Relaxed point defects in ZnGaON (Pmc21)

Each is one defect in a periodic cell, named by the atoms that it adds and removes. Nearby atoms may have rearranged, and its site needn't be the most stable one. Unless it was free, the lattice is the bulk crystal's, which may come from another functional.

One N vacancy (Ga16N15O16Zn16, charge -3), loosely relaxed in r2SCAN:
63
Lattice="-6.454 5.541 5.2295 -6.454 5.541 -5.2295 -6.454 -5.541 5.2295" pbc="T T T"
Zn -9.699 4.553 -2.589
Zn -6.446 4.604 -2.635
O -9.666 6.549 -2.13
N -8.052 3.671 -1.988
N -4.839 3.67 -1.988
Ga -8.085 3.605 -0.103
Ga -4.838 3.6 -0.108
Ga -11.292 9.209 -0.093
Zn -12.56 0.948 0.033
Zn -10.022 0.948 0.029
Zn -6.524 0.978 -0.007
Zn -3.152 0.978 -0.005
Zn -9.66 6.562 -0.038
Ga -11.29 3.592 0.102
O -6.446 4.505 0.521
O -13.041 4.667 0.537
O -9.539 4.668 0.537
O -12.959 10.006 0.544
N -8.226 1.829 0.598
N -4.838 1.837 0.607
N -11.292 7.434 0.613
Ga -11.296 1.98 2.324
Ga -14.479 1.913 2.499
Ga -8.107 1.914 2.498
Ga -4.839 1.916 2.503
Ga -14.515 7.469 2.505
Ga -11.291 7.471 2.505
Zn -6.431 -0.987 2.639
Zn -9.687 -0.937 2.595
Zn -12.878 4.567 2.589
Zn -9.707 4.567 2.589
Zn -6.456 4.583 2.611
O -6.467 1.009 3.098
O -16.074 6.52 3.123
O -12.899 6.55 3.137
O -9.682 6.549 3.138
N -8.079 -1.866 3.243
O -12.916 1.003 3.16
O -9.671 1.006 3.156
N -14.512 3.664 3.228
N -8.073 3.665 3.227
N -4.839 3.658 3.236
N -11.292 3.667 3.325
N -4.839 -1.871 3.359
Ga -8.045 -1.933 5.128
Ga -14.493 3.615 5.116
Ga -8.091 3.614 5.115
Zn -12.871 0.961 5.217
Zn -9.715 0.962 5.216
Zn -6.47 1.02 5.19
Ga -11.292 3.612 5.2
N -7.904 -3.71 5.828
O -9.686 -1.034 5.75
N -8.101 1.877 5.847
O -16.08 4.466 5.774
O -12.925 4.568 5.777
O -9.658 4.567 5.778
N -14.483 1.879 5.85
N -11.293 1.87 5.958
Ga -14.522 1.931 7.736
Zn -9.675 -0.96 7.84
Ga -11.291 1.904 7.866
O -12.963 0.982 8.355
